Relaxed point defects in InGa7Sb8 (F-43m)

Each is one defect in a periodic cell, named by the atoms that it adds and removes. Nearby atoms may have rearranged, and its site needn't be the most stable one. Unless it was free, the lattice is the bulk crystal's, which may come from another functional.

Ni in place of one Ga atom (Ga27In4NiSb32, charge -1, atomic moments summing to 1.4 μB), loosely relaxed in r2SCAN+rVV10:
64
Lattice="0 12.3171 0 -12.3171 0 0 0 0 12.3171" pbc="T T T"
Ga -6.163 0.003 0
In -0.026 0.056 0.028
Ga -9.267 3.115 0.032
Ga -3.046 3.051 0.039
Ga -12.287 6.129 0.028
Ga -9.245 9.238 0
Ga -3.07 9.24 0.006
Sb -7.714 1.536 1.543
Sb -1.54 7.682 1.546
Sb -4.621 10.777 1.538
Sb -10.87 4.529 1.627
Sb -4.57 4.569 1.59
Sb -7.762 7.74 1.594
Sb -10.735 10.739 1.589
Sb -1.496 1.691 1.721
Ga -3.052 0.024 3.03
Ga -9.267 6.123 3.041
Ga -9.281 0.036 3.106
Ni -12.285 3.095 3.062
Ga -6.168 3.077 3.08
Ga -3.046 6.119 3.107
Ga -6.161 9.233 3.065
Ga -0.011 9.245 3.079
Sb -10.901 1.631 4.528
Sb -1.495 4.436 4.467
Sb -4.545 1.604 4.553
Sb -7.714 4.614 4.622
Sb -10.722 7.748 4.556
Sb -4.611 7.692 4.621
Sb -7.757 10.733 4.567
Sb -1.538 10.8 4.614
Ga -12.278 0.027 6.131
In -6.146 0.021 6.136
Ga -9.281 3.052 6.122
Ga -3.052 3.126 6.132
In -0.025 6.129 6.103
Ga -3.067 9.25 6.145
Ga -6.163 6.157 6.154
Ga -9.237 9.238 6.161
Sb -1.538 1.544 7.675
Sb -7.757 1.59 7.741
Sb -10.734 4.569 7.738
Sb -4.62 4.62 7.695
Sb -7.701 7.694 7.701
Sb -1.586 7.745 7.739
Sb -4.566 10.733 7.742
Sb -10.78 10.779 7.695
Ga -3.067 0.013 9.225
Ga -6.159 3.093 9.239
Ga -0.011 3.078 9.23
Ga -9.244 6.159 9.239
Ga -3.069 6.151 9.234
Ga -12.296 9.235 9.24
Ga -6.16 9.247 9.227
Ga -9.237 12.313 9.236
Sb -10.722 1.6 10.726
Sb -7.76 4.562 10.734
Sb -4.555 7.76 10.714
Sb -1.586 10.736 10.73
Sb -4.611 1.537 10.784
Sb -1.541 4.611 10.793
Sb -10.784 7.686 10.79
Sb -7.701 10.774 10.781
In -6.154 6.174 12.301

Ni in place of one Ga atom (Ga27In4NiSb32, charge +1, atomic moments summing to 1.4 μB), loosely relaxed in r2SCAN+rVV10:
64
Lattice="0 12.3171 0 -12.3171 0 0 0 0 12.3171" pbc="T T T"
Ga -9.218 3.097 0.005
Ga -3.077 9.238 0
Sb -7.692 1.548 1.546
Sb -10.766 4.623 1.546
Sb -1.549 7.686 1.538
Sb -4.629 10.763 1.539
Sb -1.594 1.582 1.587
Sb -4.572 4.56 1.6
Sb -7.753 7.742 1.604
Sb -10.729 10.722 1.587
Ga -9.225 0.009 3.076
Ga -12.303 3.086 3.072
Ga -6.165 3.121 3.129
Ga -9.192 6.147 3.131
Ga -3.101 6.207 3.104
Ga -6.109 9.213 3.107
Ga -0.004 9.245 3.069
Ga -3.071 12.309 3.07
Sb -10.774 1.538 4.616
Sb -4.562 1.588 4.562
Sb -1.613 4.552 4.557
Sb -10.725 7.754 4.56
Sb -7.758 10.7 4.559
Sb -1.547 10.766 4.618
Sb -4.711 7.6 4.711
Sb -7.614 4.699 4.768
Ga -12.311 0.002 6.145
Ga -9.216 3.101 6.139
In -12.312 6.162 6.148
Ni -6.143 6.181 6.129
Ga -3.095 9.219 6.12
In -6.157 0.004 6.15
Ga -3.111 3.112 6.182
Ga -9.204 9.205 6.183
Sb -4.765 4.699 7.572
Sb -7.622 7.555 7.578
Sb -1.547 1.542 7.69
Sb -1.61 7.739 7.743
Sb -4.575 10.704 7.741
Sb -10.773 10.768 7.692
Sb -7.752 1.59 7.753
Sb -10.723 4.559 7.756
Ga -3.073 0.006 9.229
Ga -6.108 3.105 9.207
Ga 0 3.084 9.235
Ga -3.119 6.134 9.187
Ga -9.215 6.213 9.21
Ga -12.309 9.243 9.231
Ga -6.177 9.196 9.187
Ga -9.226 12.315 9.232
Sb -10.713 1.597 10.719
Sb -7.76 4.554 10.692
Sb -4.574 7.739 10.701
Sb -1.602 10.714 10.719
Sb -4.619 1.535 10.771
Sb -1.553 4.618 10.761
Sb -10.779 7.699 10.774
Sb -7.698 10.758 10.762
In -12.304 0.009 12.302
Ga -6.14 0.001 12.309
Ga -3.071 3.086 12.311
Ga -12.312 6.174 12.311
In -6.157 6.163 12.308
Ga -9.227 9.242 12.316

Ni in place of one Ga atom (Ga27In4NiSb32, charge -2, atomic moments summing to 0.8 μB), relaxed in r2SCAN+rVV10:
64
Lattice="0 12.3171 0 -12.3171 0 0 0 0 12.3171" pbc="T T T"
Ga -6.164 0.006 -0.001
In -0.041 0.078 0.049
Ga -3.055 3.044 0.037
Ga -12.269 6.108 0.049
Ga -9.256 9.238 0.009
Ga -3.066 9.242 0.006
Ga -9.286 3.13 0.056
Sb -7.719 1.535 1.543
Sb -1.543 7.679 1.538
Sb -4.623 10.777 1.534
Sb -4.578 4.578 1.581
Sb -7.775 7.739 1.603
Sb -10.738 10.751 1.594
Sb -1.502 1.745 1.714
Sb -10.917 4.492 1.663
Ga -3.042 0.043 3.002
Ga -9.288 6.099 3.028
Ga -9.261 0.023 3.132
Ni -12.279 3.057 3.109
Ga -6.166 3.079 3.076
Ga -3.058 6.125 3.115
Ga -6.157 9.228 3.068
Ga -0.013 9.242 3.074
Sb -1.509 4.447 4.412
Sb -10.854 1.631 4.521
Sb -4.535 1.608 4.551
Sb -7.718 4.613 4.622
Sb -10.722 7.742 4.554
Sb -4.612 7.7 4.621
Sb -7.742 10.719 4.57
Sb -1.529 10.82 4.604
Ga -12.244 0.041 6.115
In -6.135 0.02 6.136
Ga -9.264 3.025 6.132
Ga -3.042 3.157 6.115
In -0.041 6.109 6.079
Ga -3.056 9.258 6.135
Ga -6.165 6.158 6.151
Ga -9.239 9.233 6.162
Sb -1.528 1.554 7.654
Sb -10.738 4.563 7.723
Sb -4.623 4.623 7.697
Sb -7.705 7.689 7.704
Sb -1.581 7.742 7.73
Sb -4.555 10.732 7.745
Sb -10.78 10.774 7.7
Sb -7.743 1.586 7.753
Ga -3.054 0.024 9.218
Ga -6.157 3.089 9.245
Ga -0.013 3.082 9.232
Ga -9.255 6.149 9.236
Ga -3.066 6.15 9.233
Ga -12.296 9.232 9.241
Ga -6.158 9.244 9.231
Ga -9.24 12.312 9.241
Sb -10.722 1.604 10.732
Sb -7.773 4.555 10.735
Sb -4.556 7.757 10.717
Sb -1.579 10.744 10.732
Sb -4.611 1.539 10.776
Sb -1.543 4.619 10.796
Sb -10.793 7.681 10.794
Sb -7.705 10.771 10.786
In -6.172 6.173 12.301

Ni in place of one Ga atom (Ga27In4NiSb32, atomic moments summing to 0.8 μB), loosely relaxed in r2SCAN+rVV10:
64
Lattice="0 12.3171 0 -12.3171 0 0 0 0 12.3171" pbc="T T T"
Ga -6.165 0.011 0.003
Ga -9.266 3.125 0.035
Ga -3.057 3.091 0.037
Ga -12.284 6.13 0.032
Ga -3.066 9.248 0.008
In -0.008 0.092 0.051
Sb -7.723 1.542 1.543
Sb -1.539 7.687 1.539
Sb -4.618 10.789 1.535
Sb -10.889 4.521 1.636
Sb -4.604 4.583 1.583
Sb -7.772 7.756 1.595
Sb -10.746 10.749 1.599
Sb -1.534 1.729 1.749
Ga -9.267 6.126 3.037
Ga -9.271 0.036 3.108
Ga -3.061 0.028 3.055
Ni -12.288 3.089 3.072
Ga -6.173 3.078 3.084
Ga -3.055 6.127 3.08
Ga -6.152 9.238 3.063
Ga -0.021 9.252 3.08
Sb -1.531 4.412 4.433
Sb -10.91 1.63 4.525
Sb -10.726 7.753 4.543
Sb -4.565 1.599 4.564
Sb -7.723 4.616 4.619
Sb -4.611 7.692 4.621
Sb -7.759 10.729 4.57
Sb -1.538 10.804 4.619
Ga -12.279 0.029 6.133
Ga -9.274 3.053 6.124
Ga -3.06 3.109 6.134
In -0.002 6.114 6.079
Ga -3.064 9.25 6.142
In -6.153 0.01 6.153
Ga -6.163 6.16 6.15
Ga -9.237 9.238 6.164
Sb -1.538 1.544 7.674
Sb -7.76 1.592 7.748
Sb -10.741 4.563 7.734
Sb -4.619 4.624 7.69
Sb -7.703 7.695 7.699
Sb -1.585 7.738 7.726
Sb -4.563 10.73 7.747
Sb -10.781 10.784 7.694
Ga -3.065 0.022 9.228
Ga -6.15 3.1 9.243
Ga -0.02 3.082 9.229
Ga -9.247 6.169 9.234
Ga -3.066 6.155 9.23
Ga -12.284 9.245 9.243
Ga -6.159 9.25 9.229
Ga -9.238 12.316 9.242
Sb -10.726 1.617 10.725
Sb -7.768 4.566 10.724
Sb -4.552 7.767 10.71
Sb -1.588 10.756 10.743
Sb -4.609 1.54 10.791
Sb -1.538 4.623 10.789
Sb -10.79 7.69 10.792
Sb -7.703 10.778 10.783
In -6.173 6.196 12.287
Ga -9.25 9.252 12.315
